Relaxed surfaces of Ta5Si3 (I4/mcm)

Miller indices refer to the conventional cell with roughly a = 9.9 Å, c = 5.1 Å. A slab's termination, or an adsorbate's site, needn't be the most stable one. Unless it was free, the lattice is the bulk crystal's, which may come from another functional.

A (001) slab with OH added as an adsorbate (1 H, 1 O, 24 Si and 40 Ta atoms), relaxed in RPBE with the first 34 atoms held:
66
Lattice="10.0467 0 0 0 10.0467 0 0 0 25.2106" pbc="T T F"
Si 0 0 6.318
Ta 0 5.023 6.256
Si 3.319 1.73 7.519
Si 8.352 3.321 7.541
Si 1.695 6.725 7.541
Si 6.727 8.317 7.519
Ta 7.841 0.694 7.639
Ta 0.712 2.24 7.58
Ta 2.7 4.31 7.647
Ta 7.347 5.737 7.647
Ta 9.335 7.807 7.58
Ta 2.206 9.352 7.639
Ta 5.734 2.792 7.686
Ta 4.312 7.255 7.686
Ta 5.023 0 8.469
Si 5.023 5.023 8.699
Si 0 0 8.827
Ta 0 5.023 8.791
Si 6.648 1.627 10.012
Si 3.398 8.42 10.012
Ta 2.195 0.77 10.085
Ta 9.269 2.211 10.099
Ta 4.262 2.847 10.078
Si 1.63 3.382 10.095
Ta 7.228 4.264 10.1
Ta 2.819 5.783 10.1
Si 8.417 6.665 10.095
Ta 5.784 7.2 10.078
Ta 0.778 7.835 10.099
Ta 7.852 9.276 10.085
Ta 5.023 0 11.264
Si 5.023 5.023 11.343
Si 0 0 11.367
Ta 0 5.023 11.446
Ta 7.842 0.766 12.61
Si 3.386 1.644 12.596
Ta 0.759 2.174 12.633
Ta 5.8 2.815 12.611
Ta 2.834 4.25 12.625
Ta 7.219 5.796 12.627
Ta 4.248 7.234 12.619
Ta 9.29 7.867 12.628
Si 6.647 8.416 12.635
Ta 2.195 9.285 12.611
Si 8.421 3.399 12.693
Si 1.63 6.646 12.692
Ta 5.001 0.029 13.915
Si 5.034 5.026 13.884
Si 10.039 10.035 14.013
Ta 0.011 5.014 14.238
Ta 2.317 0.71 15.016
Ta 9.353 2.228 15.016
Ta 0.732 7.805 15.016
Ta 4.328 2.779 15.107
Ta 7.235 4.315 15.069
Ta 2.831 5.718 15.062
Ta 5.754 7.268 15.15
Ta 7.715 9.309 15.087
Si 6.728 1.681 15.154
Si 1.722 3.292 15.19
Si 8.362 6.736 15.196
Si 3.356 8.36 15.198
Si 5.033 5.008 16.385
Ta 5.263 9.896 16.604
O 5.449 9.812 18.505
H 5.975 9.506 19.254

A (001) slab with OH added as an adsorbate (1 H, 1 O, 24 Si and 40 Ta atoms), relaxed in RPBE with the first 34 atoms held:
66
Lattice="10.0467 0 0 0 10.0467 0 0 0 25.2106" pbc="T T F"
Si 0 0 6.318
Ta 0 5.023 6.256
Si 3.319 1.73 7.519
Si 8.352 3.321 7.541
Si 1.695 6.725 7.541
Si 6.727 8.317 7.519
Ta 7.841 0.694 7.639
Ta 0.712 2.24 7.58
Ta 2.7 4.31 7.647
Ta 7.347 5.737 7.647
Ta 9.335 7.807 7.58
Ta 2.206 9.352 7.639
Ta 5.734 2.792 7.686
Ta 4.312 7.255 7.686
Ta 5.023 0 8.469
Si 5.023 5.023 8.699
Si 0 0 8.827
Ta 0 5.023 8.791
Si 6.648 1.627 10.012
Si 3.398 8.42 10.012
Ta 2.195 0.77 10.085
Ta 9.269 2.211 10.099
Ta 4.262 2.847 10.078
Si 1.63 3.382 10.095
Ta 7.228 4.264 10.1
Ta 2.819 5.783 10.1
Si 8.417 6.665 10.095
Ta 5.784 7.2 10.078
Ta 0.778 7.835 10.099
Ta 7.852 9.276 10.085
Ta 5.023 0 11.264
Si 5.023 5.023 11.343
Si 0 0 11.367
Ta 0 5.023 11.446
Ta 7.847 0.758 12.617
Si 3.379 1.639 12.624
Ta 0.765 2.18 12.63
Ta 5.793 2.815 12.616
Ta 2.835 4.255 12.626
Ta 7.225 5.791 12.623
Ta 4.249 7.246 12.603
Ta 9.29 7.871 12.637
Si 6.657 8.408 12.626
Ta 2.208 9.289 12.602
Si 8.424 3.394 12.703
Si 1.627 6.649 12.688
Ta 5.018 0.011 13.928
Si 5.038 5.05 13.878
Si 0.024 0 14.003
Ta 0.01 5.013 14.243
Ta 9.334 2.216 15.031
Ta 0.703 7.797 15.018
Si 3.319 8.289 15.006
Ta 4.34 2.81 15.073
Ta 7.225 4.297 15.072
Ta 2.817 5.682 15.073
Ta 7.752 9.312 15.063
Ta 2.299 0.66 15.209
Si 1.715 3.256 15.167
Si 8.341 6.724 15.197
Ta 5.75 7.276 15.171
Si 6.71 1.661 15.254
Si 5.024 5.024 16.391
Ta 4.962 9.976 16.488
O 3.019 0.317 17.305
H 2.912 1.123 17.84

A (101) slab with S added as an adsorbate (1 S, 12 Si and 20 Ta atoms), relaxed in RPBE with the first 16 atoms held:
33
Lattice="7.5573 0 0 0.8792 7.5059 0 0 0 23.3861" pbc="T T F"
Ta 1.635 4.441 6.616
Si 5.85 0.797 6.828
Si 2.149 1.913 6.819
Ta 6.636 5.698 6.918
Ta 4.502 3.118 7.09
Si 3.793 5.656 7.324
Ta 1.541 7.206 7.308
Ta 7.313 2.755 7.867
Ta 3.694 0.405 8.397
Si 8.118 5.043 9.002
Ta 2.686 3.421 9.164
Ta 5.511 4.904 9.214
Si 1.3 1.204 9.319
Ta 6.436 0.053 9.47
Si 5.063 2.318 9.765
Ta 2.74 6.215 10.015
Ta 7.462 2.866 10.844
Si 5.132 6.757 11.153
Ta 2.879 1.509 11.409
Si 0.445 0.365 11.564
Ta 4.698 4.166 11.665
Ta 7.503 5.634 11.737
Si 2.074 4.012 11.94
Ta 5.63 1.177 12.489
Ta 2.874 6.349 13.011
Si 6.507 3.468 13.51
Ta 1.107 1.871 13.579
Ta 5.659 5.922 13.902
Si 3.476 0.764 14.027
Ta 3.652 3.289 13.959
Si 8.013 7.173 14.052
Ta 1.088 4.692 14.409
S 3.408 5.267 15.367

A (101) slab with S added as an adsorbate (1 S, 12 Si and 20 Ta atoms), relaxed in RPBE with the first 16 atoms held:
33
Lattice="7.5573 0 0 0.8792 7.5059 0 0 0 23.3861" pbc="T T F"
Ta 1.635 4.441 6.616
Si 5.85 0.797 6.828
Si 2.149 1.913 6.819
Ta 6.636 5.698 6.918
Ta 4.502 3.118 7.09
Si 3.793 5.656 7.324
Ta 1.541 7.206 7.308
Ta 7.313 2.755 7.867
Ta 3.694 0.405 8.397
Si 8.118 5.043 9.002
Ta 2.686 3.421 9.164
Ta 5.511 4.904 9.214
Si 1.3 1.204 9.319
Ta 6.436 0.053 9.47
Si 5.063 2.318 9.765
Ta 2.74 6.215 10.015
Ta 7.464 2.852 10.856
Si 5.121 6.749 11.123
Ta 2.887 1.522 11.406
Si 0.474 0.352 11.573
Ta 4.651 4.167 11.661
Ta 7.483 5.648 11.7
Si 2.05 4.003 11.972
Ta 5.628 1.175 12.454
Ta 2.881 6.315 13.034
Si 6.416 3.426 13.491
Ta 1.079 1.846 13.645
Ta 5.692 5.917 13.798
Si 3.517 0.743 13.951
Si 8.044 7.165 14.043
Ta 3.617 3.384 14.053
Ta 0.936 4.654 14.372
S 1.899 3.016 15.838

A (001) slab with S added as an adsorbate (1 S, 24 Si and 40 Ta atoms), relaxed in RPBE with the first 34 atoms held:
65
Lattice="10.0467 0 0 0 10.0467 0 0 0 25.2106" pbc="T T F"
Si 0 0 6.318
Ta 0 5.023 6.256
Si 3.319 1.73 7.519
Si 8.352 3.321 7.541
Si 1.695 6.725 7.541
Si 6.727 8.317 7.519
Ta 7.841 0.694 7.639
Ta 0.712 2.24 7.58
Ta 2.7 4.31 7.647
Ta 7.347 5.737 7.647
Ta 9.335 7.807 7.58
Ta 2.206 9.352 7.639
Ta 5.734 2.792 7.686
Ta 4.312 7.255 7.686
Ta 5.023 0 8.469
Si 5.023 5.023 8.699
Si 0 0 8.827
Ta 0 5.023 8.791
Si 6.648 1.627 10.012
Si 3.398 8.42 10.012
Ta 2.195 0.77 10.085
Ta 9.269 2.211 10.099
Ta 4.262 2.847 10.078
Si 1.63 3.382 10.095
Ta 7.228 4.264 10.1
Ta 2.819 5.783 10.1
Si 8.417 6.665 10.095
Ta 5.784 7.2 10.078
Ta 0.778 7.835 10.099
Ta 7.852 9.276 10.085
Ta 5.023 0 11.264
Si 5.023 5.023 11.343
Si 0 0 11.367
Ta 0 5.023 11.446
Ta 7.832 0.764 12.609
Ta 0.76 2.179 12.626
Ta 5.789 2.803 12.627
Ta 2.834 4.256 12.619
Ta 7.222 5.791 12.621
Ta 4.248 7.241 12.61
Ta 9.287 7.869 12.625
Si 6.652 8.409 12.622
Ta 2.208 9.292 12.615
Si 3.375 1.651 12.669
Si 8.416 3.393 12.698
Si 1.629 6.653 12.689
Ta 5.02 0.004 13.927
Si 5.03 5.023 13.882
Si 0.001 10.043 13.99
Ta 10.044 5.03 14.219
Ta 9.349 2.216 15.024
Ta 0.74 7.823 15.017
Si 1.707 3.297 15.094
Ta 7.232 4.315 15.071
Ta 2.827 5.697 15.069
Ta 5.776 7.245 15.134
Ta 7.756 9.304 15.076
Ta 2.281 0.686 15.166
Si 6.728 1.677 15.182
Ta 4.313 2.803 15.231
Si 8.371 6.734 15.199
Si 3.356 8.324 15.175
Si 5.041 5.043 16.4
Ta 5.179 9.918 16.497
S 3.509 1.443 17.263

A (001) slab with S added as an adsorbate (1 S, 24 Si and 40 Ta atoms), relaxed in RPBE with the first 34 atoms held:
65
Lattice="10.0467 0 0 0 10.0467 0 0 0 25.2106" pbc="T T F"
Si 0 0 6.318
Ta 0 5.023 6.256
Si 3.319 1.73 7.519
Si 8.352 3.321 7.541
Si 1.695 6.725 7.541
Si 6.727 8.317 7.519
Ta 7.841 0.694 7.639
Ta 0.712 2.24 7.58
Ta 2.7 4.31 7.647
Ta 7.347 5.737 7.647
Ta 9.335 7.807 7.58
Ta 2.206 9.352 7.639
Ta 5.734 2.792 7.686
Ta 4.312 7.255 7.686
Ta 5.023 0 8.469
Si 5.023 5.023 8.699
Si 0 0 8.827
Ta 0 5.023 8.791
Si 6.648 1.627 10.012
Si 3.398 8.42 10.012
Ta 2.195 0.77 10.085
Ta 9.269 2.211 10.099
Ta 4.262 2.847 10.078
Si 1.63 3.382 10.095
Ta 7.228 4.264 10.1
Ta 2.819 5.783 10.1
Si 8.417 6.665 10.095
Ta 5.784 7.2 10.078
Ta 0.778 7.835 10.099
Ta 7.852 9.276 10.085
Ta 5.023 0 11.264
Si 5.023 5.023 11.343
Si 0 0 11.367
Ta 0 5.023 11.446
Ta 7.81 0.768 12.608
Si 3.379 1.647 12.643
Ta 0.773 2.206 12.617
Ta 5.791 2.818 12.617
Ta 2.835 4.264 12.632
Ta 7.217 5.782 12.629
Ta 4.258 7.235 12.621
Ta 9.278 7.831 12.609
Si 6.654 8.412 12.648
Ta 2.229 9.276 12.593
Si 8.427 3.389 12.731
Si 1.623 6.654 12.733
Si 10.034 10.031 13.763
Si 5.034 5.031 13.899
Ta 5.006 0.02 13.964
Ta 0.008 5.012 14.25
Ta 2.171 0.659 15.07
Si 6.745 1.702 15.12
Ta 9.394 2.109 15.073
Ta 4.342 2.779 15.111
Si 1.738 3.285 15.131
Ta 7.241 4.325 15.078
Ta 2.823 5.711 15.078
Si 8.33 6.754 15.119
Ta 0.678 7.927 15.083
Si 3.323 8.34 15.114
Ta 5.727 7.271 15.184
Ta 7.853 9.386 15.178
Si 5.03 5.005 16.389
Ta 5.301 9.8 16.478
S 0.014 10.035 16.543

A (101) slab with N added as an adsorbate (1 N, 12 Si and 20 Ta atoms), relaxed in RPBE with the first 18 atoms held:
33
Lattice="7.5573 0 0 0.8792 7.5059 0 0 0 23.3861" pbc="T T F"
Ta 1.635 4.441 6.616
Si 5.85 0.797 6.828
Si 2.149 1.913 6.819
Ta 6.636 5.698 6.918
Ta 4.502 3.118 7.09
Si 3.793 5.656 7.324
Ta 1.541 7.206 7.308
Ta 7.313 2.755 7.867
Ta 3.694 0.405 8.397
Si 8.118 5.043 9.002
Ta 2.686 3.421 9.164
Ta 5.511 4.904 9.214
Si 1.3 1.204 9.319
Ta 6.436 0.053 9.47
Si 5.063 2.318 9.765
Ta 2.74 6.215 10.015
Ta 7.455 2.856 10.871
Si 5.132 6.753 11.121
Ta 2.885 1.523 11.42
Si 0.479 0.366 11.593
Ta 4.659 4.166 11.661
Ta 7.489 5.66 11.691
Si 2.054 4.025 11.909
Ta 5.629 1.158 12.437
Ta 2.879 6.293 13.029
Si 6.39 3.392 13.513
Ta 1.101 1.825 13.732
Ta 5.66 5.891 13.793
Si 3.539 0.7 13.94
Ta 3.582 3.358 14.045
Si 8.033 7.156 14.051
Ta 0.918 4.629 14.302
N 1.905 3.143 15.154

A (101) slab with N added as an adsorbate (1 N, 12 Si and 20 Ta atoms), relaxed in RPBE with the first 18 atoms held:
33
Lattice="7.5573 0 0 0.8792 7.5059 0 0 0 23.3861" pbc="T T F"
Ta 1.635 4.441 6.616
Si 5.85 0.797 6.828
Si 2.149 1.913 6.819
Ta 6.636 5.698 6.918
Ta 4.502 3.118 7.09
Si 3.793 5.656 7.324
Ta 1.541 7.206 7.308
Ta 7.313 2.755 7.867
Ta 3.694 0.405 8.397
Si 8.118 5.043 9.002
Ta 2.686 3.421 9.164
Ta 5.511 4.904 9.214
Si 1.3 1.204 9.319
Ta 6.436 0.053 9.47
Si 5.063 2.318 9.765
Ta 2.74 6.215 10.015
Ta 7.455 2.856 10.871
Si 5.132 6.753 11.121
Ta 2.88 1.498 11.423
Si 0.458 0.348 11.578
Ta 4.678 4.166 11.657
Ta 7.486 5.639 11.711
Si 2.053 4.008 11.916
Ta 5.622 1.148 12.48
Ta 2.88 6.314 13.061
Si 6.446 3.44 13.536
Ta 1.095 1.867 13.58
Ta 5.708 5.979 13.811
Ta 3.638 3.336 13.994
Si 3.456 0.755 14.068
Si 8.016 7.183 14.053
Ta 1.042 4.685 14.423
N 2.927 4.948 14.902

A (001) slab (18 Si and 30 Ta atoms), relaxed in RPBE with the first 20 atoms held:
48
Lattice="10.0467 0 0 0 10.0467 0 0 0 21.3441" pbc="T T F"
Ta 5.023 0 6.243
Ta 0 5.023 6.243
Si 0 0 6.294
Si 5.023 5.023 6.294
Ta 2.255 0.704 7.55
Si 6.717 1.693 7.572
Ta 9.343 2.255 7.55
Ta 4.319 2.768 7.55
Si 1.693 3.33 7.572
Ta 7.279 4.319 7.55
Ta 2.768 5.727 7.55
Si 8.353 6.717 7.572
Ta 5.727 7.279 7.55
Ta 0.704 7.791 7.55
Si 3.33 8.353 7.572
Ta 7.791 9.343 7.55
Si 0 0 8.778
Ta 5.023 0 8.778
Ta 0 5.023 8.778
Si 5.023 5.023 8.778
Ta 7.865 0.771 10.03
Ta 0.771 2.182 10.03
Ta 5.795 2.841 10.03
Ta 2.841 4.252 10.03
Ta 7.205 5.795 10.03
Ta 4.252 7.205 10.03
Ta 9.275 7.865 10.03
Ta 2.182 9.275 10.03
Si 3.404 1.619 10.086
Si 8.427 3.404 10.086
Si 1.619 6.643 10.086
Si 6.643 8.427 10.086
Si 0 0 11.356
Si 5.023 5.023 11.356
Ta 5.023 0 11.652
Ta 0 5.023 11.652
Ta 2.226 0.716 12.415
Ta 9.33 2.226 12.415
Ta 4.307 2.797 12.415
Ta 7.249 4.307 12.415
Ta 2.797 5.74 12.415
Ta 5.74 7.249 12.415
Ta 0.716 7.821 12.415
Ta 7.821 9.33 12.415
Si 6.731 1.708 12.679
Si 1.708 3.316 12.679
Si 8.339 6.731 12.679
Si 3.316 8.339 12.679

A (001) slab (18 Si and 30 Ta atoms), relaxed in RPBE with the first 28 atoms held:
48
Lattice="10.0467 0 0 0 10.0467 0 0 0 21.3441" pbc="T T F"
Si 6.726 1.703 6.148
Si 1.703 3.32 6.148
Si 8.344 6.726 6.148
Si 3.32 8.344 6.148
Ta 2.231 0.721 6.409
Ta 9.325 2.231 6.409
Ta 4.302 2.792 6.409
Ta 7.255 4.302 6.409
Ta 2.792 5.745 6.409
Ta 5.745 7.255 6.409
Ta 0.721 7.815 6.409
Ta 7.815 9.325 6.409
Ta 5.023 0 7.197
Ta 0 5.023 7.197
Si 0 0 7.473
Si 5.023 5.023 7.473
Ta 7.835 0.753 8.778
Si 3.361 1.662 8.778
Ta 0.753 2.212 8.778
Ta 5.776 2.812 8.778
Si 8.384 3.361 8.778
Ta 2.812 4.271 8.778
Ta 7.235 5.776 8.778
Si 1.662 6.686 8.778
Ta 4.271 7.235 8.778
Ta 9.294 7.835 8.778
Si 6.686 8.384 8.778
Ta 2.212 9.294 8.778
Si 0 0 10.037
Ta 5.023 0 10.014
Ta 0 5.023 10.014
Si 5.023 5.023 10.037
Ta 2.255 0.708 11.283
Si 6.71 1.686 11.26
Ta 9.339 2.255 11.283
Ta 4.316 2.769 11.283
Si 1.686 3.337 11.26
Ta 7.278 4.316 11.283
Ta 2.769 5.731 11.283
Si 8.36 6.71 11.26
Ta 5.731 7.278 11.283
Ta 0.708 7.792 11.283
Si 3.337 8.36 11.26
Ta 7.792 9.339 11.283
Si 0 0 12.533
Si 5.023 5.023 12.533
Ta 5.023 0 12.567
Ta 0 5.023 12.567

A (001) slab with N added as an adsorbate (1 N, 18 Si and 30 Ta atoms), relaxed in RPBE with the first 28 atoms held:
49
Lattice="10.0467 0 0 0 10.0467 0 0 0 21.3441" pbc="T T F"
Si 6.726 1.703 6.148
Si 1.703 3.32 6.148
Si 8.344 6.726 6.148
Si 3.32 8.344 6.148
Ta 2.231 0.721 6.409
Ta 9.325 2.231 6.409
Ta 4.302 2.792 6.409
Ta 7.255 4.302 6.409
Ta 2.792 5.745 6.409
Ta 5.745 7.255 6.409
Ta 0.721 7.815 6.409
Ta 7.815 9.325 6.409
Ta 5.023 0 7.197
Ta 0 5.023 7.197
Si 0 0 7.473
Si 5.023 5.023 7.473
Ta 7.835 0.753 8.778
Si 3.361 1.662 8.778
Ta 0.753 2.212 8.778
Ta 5.776 2.812 8.778
Si 8.384 3.361 8.778
Ta 2.812 4.271 8.778
Ta 7.235 5.776 8.778
Si 1.662 6.686 8.778
Ta 4.271 7.235 8.778
Ta 9.294 7.835 8.778
Si 6.686 8.384 8.778
Ta 2.212 9.294 8.778
Si 10.041 0.017 10.04
Ta 0.013 5.037 9.998
Si 5.04 5.018 10.04
Ta 5.022 10.044 10.001
Si 6.703 1.681 11.15
Ta 2.795 5.771 11.245
Ta 0.746 7.818 11.246
Ta 2.242 0.725 11.28
Ta 4.314 2.766 11.28
Si 1.685 3.361 11.306
Si 8.383 6.71 11.307
Ta 5.747 7.266 11.277
Si 3.36 8.385 11.293
Ta 7.789 9.339 11.278
Ta 9.327 2.24 11.449
Ta 7.263 4.305 11.449
Si 4.98 5.028 12.544
Si 0.003 10.004 12.544
Ta 5.057 0.051 12.55
Ta 10.036 5.016 12.617
N 8.673 3.65 12.835

A (001) slab with N added as an adsorbate (1 N, 18 Si and 30 Ta atoms), relaxed in RPBE with the first 20 atoms held:
49
Lattice="10.0467 0 0 0 10.0467 0 0 0 21.3441" pbc="T T F"
Ta 5.023 0 6.243
Ta 0 5.023 6.243
Si 0 0 6.294
Si 5.023 5.023 6.294
Ta 2.255 0.704 7.55
Si 6.717 1.693 7.572
Ta 9.343 2.255 7.55
Ta 4.319 2.768 7.55
Si 1.693 3.33 7.572
Ta 7.279 4.319 7.55
Ta 2.768 5.727 7.55
Si 8.353 6.717 7.572
Ta 5.727 7.279 7.55
Ta 0.704 7.791 7.55
Si 3.33 8.353 7.572
Ta 7.791 9.343 7.55
Si 0 0 8.778
Ta 5.023 0 8.778
Ta 0 5.023 8.778
Si 5.023 5.023 8.778
Ta 7.843 0.772 10.041
Ta 0.772 2.204 10.041
Ta 5.788 2.841 10.048
Ta 2.841 4.259 10.048
Ta 7.206 5.788 10.048
Ta 4.259 7.206 10.048
Ta 9.274 7.843 10.041
Ta 2.204 9.274 10.041
Si 3.408 1.612 10.124
Si 8.434 3.408 10.124
Si 1.612 6.639 10.124
Si 6.639 8.434 10.124
Si 0 0 11.142
Si 5.023 5.023 11.38
Ta 5.023 0 11.665
Ta 0 5.023 11.665
Ta 4.321 2.789 12.44
Ta 7.258 4.321 12.44
Ta 2.789 5.726 12.44
Ta 5.726 7.258 12.44
Ta 2.09 0.664 12.488
Ta 9.383 2.09 12.488
Ta 0.664 7.957 12.488
Ta 7.957 9.383 12.488
Si 6.752 1.714 12.623
Si 1.714 3.295 12.623
Si 8.333 6.752 12.623
Si 3.295 8.333 12.623
N 0 0 13.1

A (411) slab (30 Si and 50 Ta atoms), relaxed in r2SCAN:
80
Lattice="10.3906 0 0 1.0248 11.1378 0 0 0 24.9569" pbc="T T F"
Si 7.497 6.395 7.495
Ta 7.139 0.465 7.653
Ta 2.884 8.1 7.685
Si 10.711 8.804 7.735
Si 9.403 1.654 8.116
Ta 5.138 5.267 8.102
Si 2.765 1.599 8.15
Ta 0.703 3.685 8.215
Ta 7.79 3.909 8.196
Ta 5.407 10.492 8.178
Si 5.594 7.841 8.317
Ta 8.041 8.882 8.367
Ta 2.161 10.708 8.359
Si 2.344 5.726 8.461
Ta 5.381 2.132 8.658
Ta 9.896 6.309 8.68
Ta 3.397 3.581 9.686
Ta 9.977 10.6 9.685
Si 3.809 9.185 9.767
Si 6.139 0.037 9.993
Ta 1.478 8 10.07
Ta 0.678 1.881 10.208
Ta 7.245 6.441 10.183
Si 5.894 4.188 10.286
Si 9.276 4.308 10.279
Ta 4.134 6.614 10.325
Ta 7.827 2.084 10.377
Ta 3.294 0.491 10.549
Si 8.976 8.382 10.707
Ta 1.45 4.881 10.794
Ta 6.136 8.962 10.919
Si 1.961 10.462 10.884
Ta 5.247 2.115 11.808
Si 9.445 0.686 11.948
Ta 9.97 6.231 11.921
Si 2.392 2.777 12.046
Ta 7.349 4.575 12.433
Si 2.084 6.882 12.435
Ta 3.576 9.05 12.379
Ta 8.143 10.628 12.356
Si 5.585 6.93 12.522
Ta 10.711 9.238 12.524
Ta 9.917 3.184 12.601
Ta 4.093 4.763 12.577
Si 5.277 11.035 12.911
Si 7.59 1.989 13.009
Ta 8.089 7.582 13.036
Ta 1.397 0.56 13.149
Ta 1.533 4.851 14.038
Si 5.708 3.35 14.073
Si 9.084 5.43 14.25
Ta 6.219 8.932 14.163
Ta 3.35 2.183 14.408
Ta 9.208 0.591 14.58
Ta 3.535 7.198 14.632
Ta 5.966 0.794 14.749
Si 8.784 9.505 14.678
Si 1.775 9.625 14.671
Ta 10.814 7.372 14.774
Ta 6.191 5.812 14.887
Si 0.505 2.637 14.964
Si 3.861 4.627 15.19
Ta 8.083 3.212 15.272
Ta 4.273 10.231 15.271
Ta 1.264 0.542 16.299
Ta 8.164 7.504 16.277
Si 5.326 8.086 16.496
Ta 5.508 3.104 16.598
Ta 10.018 4.931 16.59
Si 2.076 5.971 16.64
Ta 6.966 10.128 16.742
Si 7.632 1.021 16.84
Si 3.88 1.076 16.806
Ta 2.262 3.321 16.779
Ta 10.27 9.903 16.761
Ta 2.531 8.545 16.855
Si 7.349 5.008 17.222
Ta 9.896 2.21 17.304
Ta 4.785 5.713 17.272
Si 10.563 7.418 17.462

A (101) slab (18 Si and 30 Ta atoms), relaxed in r2SCAN:
48
Lattice="7.4875 0 0 0.8665 7.4372 0 0 0 27.8245" pbc="T T F"
Ta 1.594 4.371 7.813
Si 5.783 0.758 8.086
Si 2.098 1.87 8.087
Ta 6.556 5.606 8.139
Ta 4.428 3.06 8.306
Si 3.717 5.558 8.586
Ta 1.511 7.103 8.558
Ta 7.222 2.719 9.085
Ta 3.637 0.37 9.634
Si 8.043 4.988 10.202
Ta 2.648 3.382 10.377
Ta 5.46 4.885 10.417
Si 1.289 1.184 10.537
Ta 6.372 0.029 10.702
Si 5.007 2.297 10.92
Ta 2.672 6.154 11.282
Ta 7.371 2.849 12.025
Si 5.049 6.694 12.342
Ta 2.823 1.484 12.665
Si 0.439 0.387 12.783
Ta 4.627 4.128 12.777
Ta 7.4 5.572 12.915
Si 2.002 3.967 13.16
Ta 5.527 1.189 13.58
Ta 2.827 6.249 14.245
Si 6.351 3.47 14.665
Ta 0.954 1.865 14.909
Ta 3.727 3.309 15.047
Si 7.915 7.05 15.041
Ta 5.531 5.953 15.16
Si 3.305 0.743 15.482
Ta 0.983 4.589 15.799
Ta 5.682 1.283 16.543
Si 3.347 5.14 16.904
Ta 1.982 7.408 17.123
Si 7.065 6.253 17.287
Ta 2.893 2.552 17.407
Ta 5.706 4.055 17.448
Si 0.311 2.449 17.623
Ta 4.717 7.067 18.19
Ta 1.132 4.718 18.74
Si 4.637 1.88 19.239
Ta 6.843 0.334 19.266
Ta 3.926 4.377 19.518
Ta 1.798 1.831 19.686
Si 6.256 5.567 19.738
Si 2.571 6.679 19.739
Ta 6.759 3.066 20.011

A (321) slab (30 Si and 50 Ta atoms), relaxed in r2SCAN:
80
Lattice="7.4875 0 0 3.1551 13.8924 0 0 0 26.197" pbc="T T F"
Si 3.187 4.292 7.568
Si 6.221 6.654 7.568
Ta 7.811 13.379 7.713
Si 2.068 0.066 7.81
Ta 7.679 8.862 7.924
Ta 1.065 2.824 7.97
Ta 5.755 11.28 7.982
Ta 8.543 5.728 8.361
Ta 2.874 9.721 8.418
Si 6.3 1.501 8.553
Ta 5.67 4.289 8.623
Si 5.256 8.738 8.593
Ta 3.758 1.806 8.746
Ta 3.75 6.6 8.803
Ta 3.099 12.686 8.759
Si 8.241 11.314 8.975
Si 9.064 8.062 9.886
Ta 2.843 3.783 10.111
Si 4.44 10.832 10.104
Ta 0.934 1.351 10.221
Ta 6.633 7.021 10.231
Ta 6.008 12.957 10.197
Si 7.715 4.224 10.274
Ta 8.697 13.787 10.63
Ta 6.802 9.859 10.671
Si 4.628 5.524 11.035
Ta 5.652 2.821 11.09
Ta 3.953 8.419 11.054
Ta 9.555 10.727 11.208
Ta 2.014 5.897 11.278
Si 3.596 12.865 11.291
Si 3.334 1.569 11.415
Si 7.357 12.236 12.305
Si 7.052 1.046 12.486
Ta 8.619 7.971 12.482
Ta 1.079 3.198 12.581
Ta 6.693 5.482 12.695
Si 6.002 8.374 12.719
Ta 4.97 11.101 12.662
Ta 1.944 0.119 13.132
Ta 3.81 4.01 13.065
Ta 3.94 6.921 13.535
Si 2.907 9.648 13.478
Ta 9.704 12.54 13.502
Ta 4.676 0.932 13.616
Si 6.19 3.084 13.711
Ta 7.778 10.051 13.715
Si 1.553 5.786 13.892
Si 2.421 2.56 14.782
Si 5.313 5.157 14.906
Ta 6.895 12.125 14.919
Ta 6.843 7.295 14.989
Ta 7.59 1.308 15.107
Ta 4.956 9.603 15.143
Si 4.281 12.498 15.162
Ta 2.108 8.163 15.526
Ta 7.7 4.235 15.567
Si 8.682 13.798 15.923
Ta 4.821 2.778 15.976
Ta 2.902 5.065 16
Ta 9.764 11.001 15.966
Ta 2.912 0.346 16.086
Si 4.47 7.19 16.093
Si 7.333 9.96 16.311
Si 8.156 6.708 17.222
Ta 5.811 5.336 17.438
Ta 5.159 11.422 17.394
Ta 1.997 2.324 17.451
Si 6.942 2.628 17.644
Si 3.654 9.284 17.604
Ta 3.239 13.733 17.574
Ta 6.036 8.301 17.779
Ta 7.855 12.294 17.836
Ta 4.69 1.306 18.227
Ta 3.155 6.742 18.215
Ta 8.718 9.16 18.273
Si 3.686 4.064 18.387
Ta 1.098 4.643 18.484
Si 2.689 11.368 18.629
Si 5.723 13.73 18.629

A (211) slab (24 Si and 40 Ta atoms), relaxed in r2SCAN:
64
Lattice="7.4875 0 0 -2.5994 10.0602 0 0 0 28.2834" pbc="T T F"
Si 3.186 5.172 7.595
Ta 0.997 3.799 7.752
Si 6.283 2.425 8.132
Si -1.266 7.501 8.197
Ta 3.699 2.268 8.26
Ta 5.616 4.987 8.687
Ta 1.047 6.401 8.757
Ta 0.191 9.608 9.006
Ta 3.765 7.099 9.395
Ta 5.488 0.347 9.584
Ta 0.941 1.734 9.561
Si -2.237 9.216 9.708
Ta 2.866 4.074 9.955
Si 0.228 4.498 10.281
Si 3.288 1.657 10.786
Ta 5.612 2.95 10.765
Si 1.609 8.348 10.756
Ta -0.833 7.202 10.869
Si 4.638 5.552 11.308
Si 7.046 0.873 11.636
Ta 2.032 5.872 11.621
Ta 3.965 8.374 12.008
Ta -0.681 9.83 11.972
Ta 1.083 2.943 12.259
Ta 4.677 0.488 12.679
Ta 3.787 3.625 12.935
Ta -0.784 5.14 12.918
Si 6.185 2.565 13.31
Ta 1.135 7.608 13.275
Si -1.48 7.91 13.612
Si 2.445 1.703 14.144
Si 1.576 5.14 14.139
Ta 3.94 6.341 14.073
Ta 0.081 0.502 14.211
Si 2.902 8.994 14.672
Si 5.324 4.278 14.973
Ta 0.287 9.295 15.008
Ta 0.234 3.218 15.348
Ta 4.806 1.703 15.365
Ta -0.655 6.355 15.604
Ta 2.938 3.901 16.025
Ta 2.103 7.074 16.312
Ta 4.944 8.529 16.276
Si 4.463 5.97 16.647
Ta 1.99 0.971 16.662
Si 6.871 1.291 16.975
Ta 2.256 9.702 17.415
Ta 5.897 3.893 17.519
Si 0.734 5.186 17.497
Si -0.187 8.555 17.527
Si 3.794 2.345 18.002
Ta 1.156 2.769 18.328
Si 3.659 7.687 18.575
Ta 3.081 5.109 18.722
Ta -1.466 6.496 18.7
Ta -2.343 9.804 18.888
Ta 1.232 7.296 19.278
Ta 2.975 0.442 19.526
Ta 5.893 1.856 19.596
Ta 0.323 4.575 20.023
Si 2.688 9.403 20.087
Si 5.226 4.418 20.152
Ta 3.024 3.044 20.531
Si 0.836 1.671 20.688
